Relaxed structures: amorphous Al40.5Si36.5Mg15Y8 oxide

A learned potential made each cell by melting and quenching, and set its density. DFT then relaxed only the atoms.

A cell of the glass (Al12Mg5O48Si11Y2), relaxed in r2SCAN:
78
Lattice="10.0027 0 0 0 10.0027 0 0 0 10.0027" pbc="T T T"
O 8.566 1.145 0.111
O 8.061 8.041 0.115
Mg 3.302 1.268 0.183
Si 8.662 6.56 0.198
O 4.905 7.935 0.417
Al 1.329 5.233 0.74
O 1.403 1.052 0.843
O 7.768 5.371 0.872
O 0.193 6.641 0.871
Al 8.215 9.57 0.897
O 0.37 3.884 1.163
O 4.955 0.6 1.37
O 6.483 2.871 1.605
O 2.908 5.441 1.6
O 3.772 2.752 1.748
O 9.698 9.474 1.796
Al 5.144 8.914 1.85
Si 5.19 2.032 2.156
Si 0.637 0.72 2.255
O 6.984 9.076 2.269
Mg 0.595 7.903 2.54
Al 3.348 4.168 2.784
O 9.857 1.911 2.941
Al 0.242 3.608 2.867
Y 7.084 4.653 2.908
O 4.352 8.466 3.342
O 9.174 4.851 3.431
O 1.548 9.933 3.381
Si 7.462 8.204 3.604
O 1.84 3.834 3.744
O 4.86 4.228 3.725
O 6.68 6.72 3.671
O 8.996 7.836 3.74
O 5.28 1.688 3.758
O 1.659 7.02 3.959
Al 3.193 7.642 4.482
Mg 9.941 6.242 4.555
Mg 4.835 0.06 4.817
O 6.609 8.805 4.904
Si 1.693 0.137 5.049
O 7.193 3.607 4.988
Al 5.471 3.043 5.076
Al 5.957 7.171 5.231
O 2.237 1.601 5.349
Al 1.5 3.157 5.403
O 2.947 9.156 5.409
O 9.771 3.1 5.504
O 4.335 6.698 5.552
O 0.244 9.825 5.729
Si 8.45 3.807 6.043
O 8.866 5.499 6.073
O 5.511 1.353 6.219
O 4.889 4.009 6.499
O 2.02 4.055 6.778
O 6.606 6.492 6.781
O 8.827 7.985 6.856
Si 9.282 9.561 7.033
O 7.905 0.461 7.108
Al 4.885 5.768 7.223
Si 8.233 6.532 7.184
Si 6.34 0.765 7.506
O 7.976 3.545 7.539
Al 4.869 3.225 8.102
O 5.748 9.343 8.086
O 4.161 7.142 8.192
Si 1.936 3.596 8.317
O 0.147 9.802 8.35
O 6.076 1.985 8.619
O 8.698 6.029 8.636
O 0.642 2.671 8.67
O 3.285 2.685 8.691
O 5.148 4.823 8.817
Si 4.488 8.595 8.9
O 3.346 9.647 9.144
O 2.051 4.995 9.17
Al 0.265 1.142 9.428
Y 7.843 3.273 9.655
Mg 3.967 5.971 9.91

A cell of the glass (Al13Mg4O50Si11Y3), relaxed in r2SCAN:
81
Lattice="10.1523 0 0 0 10.1523 0 0 0 10.1523" pbc="T T T"
Al 0.229 1.21 0.285
Al 0.002 8.418 0.329
O 1.308 2.619 0.359
O 0.549 6.738 0.376
O 3.978 2.584 0.456
Al 9.305 5.426 0.544
O 1.137 9.793 0.455
Al 2.261 6.532 0.895
O 6.14 8.257 1.046
Si 4.348 1.108 1.118
O 2.672 4.846 1.303
O 7.96 6.062 1.441
Al 4.439 4.388 1.473
O 5.812 0.944 1.718
O 9.205 1.36 1.658
Al 1.381 3.752 1.727
O 10.129 4.708 1.888
Al 6.406 6.739 1.87
O 9.395 8.552 1.892
Y 7.49 9.846 1.927
O 3.253 0.759 2.321
Mg 1.884 9.401 2.346
O 4.901 5.95 2.415
O 2.41 7.402 2.441
O 4.608 3.32 2.833
Y 9.486 6.769 3.233
Si 9.552 1.368 3.263
O 1.737 3.103 3.341
O 0.87 0.74 3.358
O 7.235 7.411 3.464
Al 3.56 6.6 3.726
Al 2.485 1.423 3.815
O 8.439 0.414 3.943
O 9.453 2.794 4.029
O 4.744 7.814 4.288
Si 4.438 3.672 4.374
Si 0.599 3.662 4.483
O 0.426 5.263 4.469
O 3.483 4.982 4.615
O 2.53 9.733 4.612
Si 6.295 7.853 4.699
O 0.12 8.232 4.945
O 3.702 2.236 5.02
O 6.397 9.458 4.968
O 5.873 3.928 5.071
O 2.477 7.171 5.21
Mg 4.407 9.591 5.17
Si 1.65 8.567 5.434
Al 7.688 0.354 5.56
O 1.225 3.361 5.92
O 7.206 1.877 6.046
O 6.624 7.054 6.044
Si 6.516 3.258 6.425
Y 1.746 5.377 6.423
O 4.211 0.14 6.872
Al 3.962 1.835 6.896
O 7.691 4.247 6.964
Mg 9.733 8.097 7.038
O 1.525 8.831 7.045
O 8.398 9.719 6.98
O 9.787 6.074 7.131
O 5.218 2.95 7.347
O 4.821 5.946 7.631
Si 6.117 6.944 7.6
Si 8.549 5.279 7.875
O 2.68 1.755 8.12
O 7.445 6.409 8.349
O 5.613 8.293 8.259
Mg 2.87 9.887 8.257
O 2.844 4.513 8.561
Si 8.516 10.019 8.603
O 9.482 1.085 8.975
Si 4.042 5.578 9.022
O 9.303 8.606 8.98
O 9.129 4.607 9.212
Al 2.714 2.914 9.376
O 3.255 6.873 9.647
O 7.216 10.087 9.575
Al 5.696 9.159 9.738
O 4.209 10.124 10.034
O 5.077 4.979 10.093

A cell of the glass (Al12Mg5O48Si11Y2), relaxed in r2SCAN:
78
Lattice="10.0027 0 0 0 10.0027 0 0 0 10.0027" pbc="T T T"
O 4.955 3.344 0.023
Al 9.457 0.492 0.143
O 6.08 0.874 0.459
O 6.419 7.233 0.635
O 3.256 1.121 0.795
Y 3.907 6.531 0.796
Al 0.788 8.085 0.858
O 2.507 4.906 1.008
Al 4.765 2.042 1.113
O 8.155 9.527 1.171
O 0.867 9.925 1.259
O 8.799 1.861 1.427
O 9.711 4.352 1.542
O 9.44 7.184 1.644
O 2.375 7.76 1.587
Al 7.721 7.886 1.706
Si 2.079 0.831 1.899
Al 7.343 0.879 2.011
O 1.344 2.313 2.118
Si 9.804 2.883 2.234
O 5.859 1.796 2.59
Al 2.632 4.544 2.759
Al 9.757 5.798 2.782
O 3.943 3.277 2.861
O 6.783 8.394 3.132
O 2.61 0.165 3.275
O 3.753 5.951 3.284
O 8.118 5.802 3.421
O 1.113 4.967 3.615
Mg 2.513 8.035 3.575
Si 5.247 2.814 3.75
O 9.438 2.781 3.813
O 7.869 0.584 3.878
O 6.427 3.866 4.033
O 0.674 7.657 4.13
Si 7.181 9.159 4.485
Si 7.174 5.216 4.59
Al 9.172 1.37 4.851
Si 4.248 6.101 4.875
O 5.883 6.157 4.985
Mg 2.383 0.975 5.064
O 4.787 2.047 5.067
O 0.416 0.113 5.155
O 8.386 8.448 5.301
Si 0.006 8.501 5.301
Mg 0.131 3.991 5.419
O 3.581 7.496 5.351
O 1.912 2.815 5.46
O 6.041 9.564 5.53
O 3.669 4.825 5.727
O 8.21 4.964 5.838
Al 5.078 0.811 6.232
O 9.111 2.233 6.337
Si 2.642 3.805 6.513
O 3.471 0.246 6.596
O 0.443 7.952 6.788
O 1.393 4.575 7.217
Mg 3.684 8.297 7.18
O 6.161 4.058 7.46
Al 7.628 4.908 7.557
O 3.403 2.939 7.703
O 5.655 1.358 7.895
Al 9.174 2.307 8.051
O 7.347 6.495 8.235
Al 5.074 3.138 8.328
Si 0.88 8.164 8.317
Mg 2.444 1.002 8.436
O 2.259 8.985 8.415
O 8.902 4.005 8.464
O 6.508 8.981 8.573
O 4.673 7.169 8.714
O 8.136 1.069 8.854
Si 6.605 0.522 8.969
O 0.563 1.708 9.018
Si 6.285 7.403 8.991
O 1.108 6.835 9.283
O 9.834 8.881 9.334
Y 0.851 4.649 9.43

A cell of the glass (Al13Mg4O50Si11Y3), relaxed in r2SCAN:
81
Lattice="10.1523 0 0 0 10.1523 0 0 0 10.1523" pbc="T T T"
O 0.196 4.747 0.527
O 3.413 2.359 0.668
Al 1.829 3.39 0.836
O 0.514 2.233 1.236
O 9.514 9.478 1.232
Al 6.761 0.162 1.548
O 8.04 1.428 1.494
Y 6.605 6.093 1.517
Al 2.826 6.674 1.495
O 2.883 4.835 1.751
O 8.225 4.3 1.866
Si 9.597 5.24 1.935
O 8.921 6.744 1.853
O 1.354 7.394 1.912
Si 3.96 1.712 2.062
Al 9.765 1.054 2.242
O 5.546 1.354 2.204
O 4.377 7.043 2.255
O 3.14 0.363 2.401
Al 10.058 8.166 2.402
O 5.541 4.396 2.47
O 7.096 9.009 2.744
Si 3.987 4.423 2.943
O 0.441 4.89 3.081
Y 7.126 2.801 3.153
O 3.593 2.852 3.213
O 0.673 9.895 3.155
Si 2.238 9.901 3.585
O 9.119 1.917 3.69
O 6.672 6.662 3.93
Al 4.132 7.268 3.958
O 2.734 8.425 4.017
Si 7.44 8.107 4.051
O 9.14 7.992 4.174
O 3.954 5.424 4.282
Mg 0.788 4.904 4.896
O 2.456 0.594 4.964
O 6.036 3.096 5.073
Mg 5.927 5.117 5.185
Al 9.549 2.531 5.264
O 1.177 2.925 5.372
O 9.046 4.221 5.402
O 1.062 6.788 5.447
O 7.075 8.849 5.441
O 4.638 7.96 5.5
Si 9.856 7.623 5.74
Si 2.172 1.811 6.032
Mg 2.349 8.317 6.007
O 5.31 0.386 6.326
Al 5.278 2.139 6.346
Si 5.673 8.98 6.261
O 9 1.457 6.452
O 3.532 2.514 6.547
O 8.781 6.746 6.508
O 0.249 8.989 6.46
Al 8.563 5.052 6.86
O 6.807 4.989 7.024
Al 10.061 0.442 7.303
O 1.535 1.107 7.325
O 3.078 7.951 7.783
O 5.778 8.29 7.755
O 5.523 2.871 8.001
O 9.363 4.238 8.214
Si 5.999 4.419 8.344
O 4.636 5.316 8.36
O 1.012 6.415 8.377
Mg 3.55 2.838 8.648
Al 4.536 7.064 8.716
Si 1.93 7.6 8.897
O 9.467 0.565 8.999
Al 0.653 4.869 8.953
O 1.945 3.74 9.23
O 8.51 8.257 9.225
Al 6.788 8.502 9.242
O 1.01 8.81 9.416
O 6.884 4.346 9.696
Si 9.621 9.286 9.757
O 5.885 7.142 9.922
O 3.082 7.047 9.952
Y 8.698 2.936 10.059
O 6.366 9.893 10.12

A cell of the glass (Al12Mg5O50Si12Y2), relaxed in r2SCAN:
81
Lattice="10.1459 0 0 0 10.1459 0 0 0 10.1459" pbc="T T T"
Al 9.662 3.603 0.07
O 3.886 6.277 0.081
O 6.534 6.511 0.455
O 4.284 3.781 0.552
O 9.367 5.993 0.571
Si 10.014 7.487 0.69
O 1.06 3.185 0.836
O 0.403 0.278 1.029
Si 3.873 5.145 1.244
Mg 8.601 1.147 1.584
O 8.792 3.152 1.699
O 2.544 5.114 2.232
O 0.137 8.038 2.243
Al 6.427 6.421 2.267
O 6.853 0.968 2.362
Al 1.237 3.863 2.416
O 4.84 5.657 2.545
Si 0.558 9.756 2.462
O 7.544 5.255 2.713
Si 8.581 4.12 2.989
O 10.051 4.897 3.137
O 2 9.84 3.157
O 9.535 0.317 3.316
O 6.723 7.724 3.353
O 3.353 7.712 3.457
O 4.637 10.124 3.584
Si 6.116 0.682 3.71
O 1.241 2.693 3.733
Al 3.508 6.029 3.748
Mg 10.058 6.712 3.871
Si 3.3 9.241 3.958
O 8.214 3.306 4.361
O 5.91 2.014 4.74
O 2.526 4.984 4.811
Si 7.227 8.304 4.759
O 7.042 9.911 4.759
O 8.807 7.927 5.036
Y 9.621 1.683 5.063
Al 2.1 3.307 5.109
O 1.073 7.112 5.443
O 6.611 5.131 5.623
O 3.106 9.357 5.555
Al 6.896 3.389 5.738
O 4.193 6.459 5.691
O 3.134 2.071 5.757
O 0.436 0.024 6.008
O 6.297 7.739 6.029
Al 0.09 8.479 5.982
Al 4.795 1.787 6.11
O 0.773 3.189 6.321
Si 5.703 6.215 6.335
Al 2.438 6.275 6.289
Mg 2.181 0.599 6.742
O 8.043 2.602 6.947
O 5.419 3.204 6.929
Mg 4.315 8.66 6.927
O 5.03 0.371 7.078
O 2.414 4.896 7.444
O 2.606 7.591 7.628
Si 1.27 3.746 7.791
O 0.006 8.206 7.796
O 5.359 5.973 7.941
O 7.807 9.477 7.883
O 8 6.801 8.313
Al 6.216 10.127 8.326
O 2.211 2.572 8.453
Si 8.605 8.269 8.513
Si 7.891 2.489 8.592
Y 4.177 3.931 8.559
Si 1.551 8.37 8.582
O 1.896 9.937 8.598
O 0.147 4.361 8.712
O 5.304 8.656 8.827
O 6.661 1.536 9.034
O 9.253 1.986 9.4
O 7.802 4.007 9.374
Al 5.251 7.035 9.42
Al 7.901 5.745 9.688
Mg 1.224 1.392 9.812
O 1.258 7.654 10.007
O 8.918 8.472 10.11

A cell of the glass (Al12Mg5O48Si11Y2), relaxed in r2SCAN:
78
Lattice="10.0027 0 0 0 10.0027 0 0 0 10.0027" pbc="T T T"
Si 6.35 1.837 0.088
O 7.022 5.554 0.127
O 9.249 8.698 0.303
Si 5.392 9.207 0.737
O 9.617 6.14 1.035
O 3.927 9.949 1.014
Al 1.018 5.138 1.1
Mg 1.499 2.401 1.341
Y 7.955 4.327 1.353
Al 3.885 5.083 1.39
Si 9.306 7.655 1.535
O 6.693 2.219 1.633
O 3.176 3.45 1.739
O 2.371 6.09 1.706
O 0.344 3.852 2.103
O 1.769 0.692 2.278
O 5.821 8.933 2.265
Si 3.246 0.03 2.538
O 5.165 5.342 2.502
O 7.991 7.498 2.483
O 0.554 8.172 2.48
O 8.084 0.064 2.882
Al 2.036 7.286 3.028
Si 7.166 8.749 3.135
O 3.16 8.584 3.157
Al 7.661 1.899 3.295
Mg 0.041 0.127 3.441
Al 3.422 2.892 3.351
O 7.388 3.771 3.435
O 4.037 1.148 3.487
O 9.409 2.01 3.68
Al 0.323 3.482 3.906
Al 5.945 4.674 3.876
O 2.025 3.103 4.349
O 4.794 3.361 4.366
O 1.838 6.377 4.432
O 6.806 8.532 4.702
O 6.783 1.237 4.768
Al 5.116 1.664 4.918
O 9.832 4.776 4.928
O 6.125 5.714 5.332
O 9.429 9.581 5.335
Si 0.855 5.834 5.597
Al 7.706 0.01 5.866
Mg 2.957 3.589 6.117
O 1.935 8.995 6.113
O 0.037 7.125 6.22
Al 6.126 7.671 6.258
O 4.318 1.697 6.389
Si 0.344 8.709 6.391
O 4.464 8.218 6.482
O 1.778 5.112 6.711
Si 5.929 4.969 6.806
O 7.086 3.829 7.055
O 4.422 4.522 7.064
O 7.212 8.8 7.085
O 7.941 1.24 7.216
Si 3.127 8.664 7.221
O 6.146 6.359 7.662
O 2.371 2.663 7.819
Si 8.065 2.735 7.771
O 9.636 3.187 7.845
O 0.006 9.252 7.888
Al 3.847 1.639 8.037
O 3.188 0.004 8.217
Mg 2.955 5.638 8.181
O 2.484 7.632 8.33
Si 1.019 2.945 8.664
Mg 8.134 9.354 8.7
O 4.975 2.126 9.313
O 7.615 2.642 9.379
Al 5.702 6.323 9.414
Y 1.374 9.372 9.536
O 1.335 4.26 9.612
O 0.91 1.638 9.665
O 4.197 5.461 9.726
O 5.338 7.963 9.799
O 6.53 0.187 9.989
